Relaxed point defects in Nb3Ge2 (P4/mbm)

Each is one defect in a periodic cell, named by the atoms that it adds and removes. Nearby atoms may have rearranged, and its site needn't be the most stable one. Unless it was free, the lattice is the bulk crystal's, which may come from another functional.

One interstitial O atom (Ge32Nb48O), relaxed in r2SCAN with the lattice free:
81
Lattice="-6.8667 -6.8576 -7.1478 -6.8637 6.8546 -7.1478 -0.0061 -27.4243 -14.2957" pbc="T T T"
Nb -10.295 -24.007 -24.904
Nb -9.159 -28.594 -23.246
Nb -9.151 -21.74 -23.233
Ge -7.803 -29.956 -21.475
Ge -9.4 -26.532 -21.458
Ge -7.761 -23.097 -21.451
Ge -9.37 -19.672 -21.462
Nb -10.285 -24.002 -21.448
Nb -5.838 -29.625 -19.669
Nb -8.029 -25.179 -19.669
Nb -5.689 -22.879 -19.669
Nb -9.138 -21.739 -19.669
Nb -8.053 -18.284 -19.669
Nb -9.149 -14.892 -19.669
Ge -4.355 -28.348 -17.887
Ge -5.959 -24.935 -17.879
Ge -7.761 -23.097 -17.887
Ge -4.341 -21.507 -17.881
Nb -6.851 -20.569 -17.879
Ge -9.37 -19.672 -17.876
Ge -5.941 -18.029 -17.891
Nb -10.292 -17.159 -17.877
Ge -7.8 -16.244 -17.863
Nb -6.875 -13.727 -17.875
Ge -9.397 -12.82 -17.88
Nb -4.566 -26.285 -16.104
Nb -5.667 -22.879 -16.11
Nb -4.625 -19.445 -16.085
Nb -8.019 -18.301 -16.088
Nb -5.741 -15.958 -16.08
Nb -9.156 -14.882 -16.092
Nb -8.024 -11.477 -16.091
Nb -10.292 -10.295 -14.434
Ge -7.681 -9.359 -14.387
Nb -3.428 -24.014 -14.314
Ge -4.35 -21.498 -14.297
Nb -6.854 -20.555 -14.29
Ge -5.949 -18.034 -14.306
Ge -7.789 -16.233 -14.31
Ge -4.345 -14.626 -14.303
Nb -6.877 -13.713 -14.289
Ge -9.411 -12.818 -14.292
Ge -5.925 -11.227 -14.316
Ge -9.369 -5.968 -14.299
Nb -10.295 -3.455 -14.304
Nb -4.601 -19.414 -12.521
Nb -5.731 -15.963 -12.521
Nb -4.554 -12.565 -12.521
Nb -7.958 -11.448 -12.521
Nb -5.708 -9.175 -12.521
Nb -9.093 -8.022 -12.521
Nb -8.031 -4.552 -12.521
Nb -9.151 -1.182 -12.521
Nb -11.581 1.029 -12.521
Nb -6.877 -13.713 -10.754
Nb -6.851 -6.843 -10.753
Ge -9.408 0.894 -10.751
Nb -3.418 -17.145 -10.743
Ge -4.345 -14.626 -10.74
Ge -5.925 -11.227 -10.727
Ge -7.681 -9.359 -10.656
Ge -4.347 -7.786 -10.745
Ge -9.369 -5.968 -10.743
Ge -5.946 -4.322 -10.736
Nb -10.295 -3.455 -10.738
Ge -7.786 -2.521 -10.732
Nb -2.284 -14.882 -8.957
Nb -4.622 -5.733 -8.958
Nb -8.016 -4.589 -8.954
Nb -5.738 -2.246 -8.962
Nb -8.021 2.235 -8.951
Nb -4.563 -12.573 -8.939
Nb -5.664 -9.166 -8.932
Ge -4.338 -7.795 -7.162
Nb -6.848 -6.857 -7.163
Ge -5.938 -4.317 -7.151
Ge -4.349 -0.923 -7.155
Nb -6.872 -0.015 -7.168
Ge -5.952 2.489 -7.163
O -2.754 -3.23 -5.373
Nb -4.569 1.165 -5.373
